Relaxed structures: HfNbTe4

One point defect at a time was put into HfNbTe4: Nb vacancy; Hf-on-Nb antisite. The perfect cell has 24 atoms. Its lattice was held, and the atoms relaxed.

HfNbTe4 (P-3m1), relaxed in rVV10 (VASP):
{"group": "P-3m1", "cell": {"a": 3.871, "c": 13.701}, "sites": [["Hf", "1a", 0, 0, 0], ["Nb", "1b", 0, 0, 0.5], ["Te", "2d", "1/3", "2/3", 0.1349], ["Te", "2d", "1/3", "2/3", 0.6309]]}

HfNbTe4 (P-3m1), relaxed in vdW-DF3-opt2 (Quantum ESPRESSO):
{"group": "P-3m1", "cell": {"a": 3.791, "c": 13.41}, "sites": [["Hf", "1a", 0, 0, 0], ["Nb", "1b", 0, 0, 0.5], ["Te", "2d", "1/3", "2/3", 0.1372], ["Te", "2d", "1/3", "2/3", 0.6332]]}

A neutral Nb vacancy in HfNbTe4 (P-3m1), 24-atom cell, relaxed in r2SCAN+D3(BJ) (our DFT code):
{"group": "P-3m1", "cell": {"a": 7.643, "c": 13.585}, "sites": [["Hf", "1a", 0, 0, 0], ["Hf", "3e", 0, 0.5, 0], ["Nb", "3f", 0, 0.5, 0.5], ["Te", "2d", "1/3", "2/3", 0.1342], ["Te", "2d", "1/3", "2/3", 0.6299], ["Te", "6i", 0.1656, 0.3313, 0.3774], ["Te", "6i", 0.1666, 0.3331, 0.8664]]}

A neutral Nb vacancy in HfNbTe4 (P-3m1), 24-atom cell, relaxed in rVV10 (VASP):
{"group": "P-3m1", "cell": {"a": 7.743, "c": 13.701}, "sites": [["Hf", "1a", 0, 0, 0], ["Hf", "3e", 0, 0.5, 0], ["Nb", "3f", 0, 0.5, 0.5], ["Te", "2d", "1/3", "2/3", 0.1361], ["Te", "2d", "1/3", "2/3", 0.6313], ["Te", "6i", 0.1649, 0.3298, 0.3763], ["Te", "6i", 0.1666, 0.3331, 0.8648]]}

A neutral Nb vacancy in HfNbTe4 (P-3m1), 24-atom cell, relaxed in vdW-DF3-opt2 (Quantum ESPRESSO):
{"group": "P-3m1", "cell": {"a": 7.581, "c": 13.41}, "sites": [["Hf", "1a", 0, 0, 0], ["Hf", "3e", 0, 0.5, 0], ["Nb", "3f", 0, 0.5, 0.5], ["Te", "2d", "1/3", "2/3", 0.1388], ["Te", "2d", "1/3", "2/3", 0.6334], ["Te", "6i", 0.1633, 0.3266, 0.3745], ["Te", "6i", 0.1666, 0.3332, 0.8625]]}

A neutral Hf-on-Nb antisite in HfNbTe4 (P-3m1), 24-atom cell, relaxed in r2SCAN+D3(BJ) (our DFT code):
{"group": "P-3m1", "cell": {"a": 7.643, "c": 13.585}, "sites": [["Hf", "1a", 0, 0, 0], ["Hf", "1b", 0, 0, 0.5], ["Hf", "3e", 0, 0.5, 0], ["Nb", "3f", 0, 0.5, 0.5], ["Te", "2d", "1/3", "2/3", 0.133], ["Te", "2d", "1/3", "2/3", 0.6295], ["Te", "6i", 0.1667, 0.3334, 0.8669], ["Te", "6i", 0.1687, 0.3374, 0.3692]]}

A neutral Hf-on-Nb antisite in HfNbTe4 (P-3m1), 24-atom cell, relaxed in rVV10 (VASP):
{"group": "P-3m1", "cell": {"a": 7.743, "c": 13.701}, "sites": [["Hf", "1a", 0, 0, 0], ["Hf", "1b", 0, 0, 0.5], ["Hf", "3e", 0, 0.5, 0], ["Nb", "3f", 0, 0.5, 0.5], ["Te", "2d", "1/3", "2/3", 0.1346], ["Te", "2d", "1/3", "2/3", 0.631], ["Te", "6i", 0.1667, 0.3334, 0.8652], ["Te", "6i", 0.1687, 0.3374, 0.3678]]}

A neutral Hf-on-Nb antisite in HfNbTe4 (P-3m1), 24-atom cell, relaxed in vdW-DF3-opt2 (Quantum ESPRESSO):
{"group": "P-3m1", "cell": {"a": 7.581, "c": 13.41}, "sites": [["Hf", "1a", 0, 0, 0], ["Hf", "1b", 0, 0, 0.5], ["Hf", "3e", 0, 0.5, 0], ["Nb", "3f", 0, 0.5, 0.5], ["Te", "2d", "1/3", "2/3", 0.1369], ["Te", "2d", "1/3", "2/3", 0.6332], ["Te", "6i", 0.1667, 0.3335, 0.8628], ["Te", "6i", 0.1686, 0.3371, 0.3655]]}
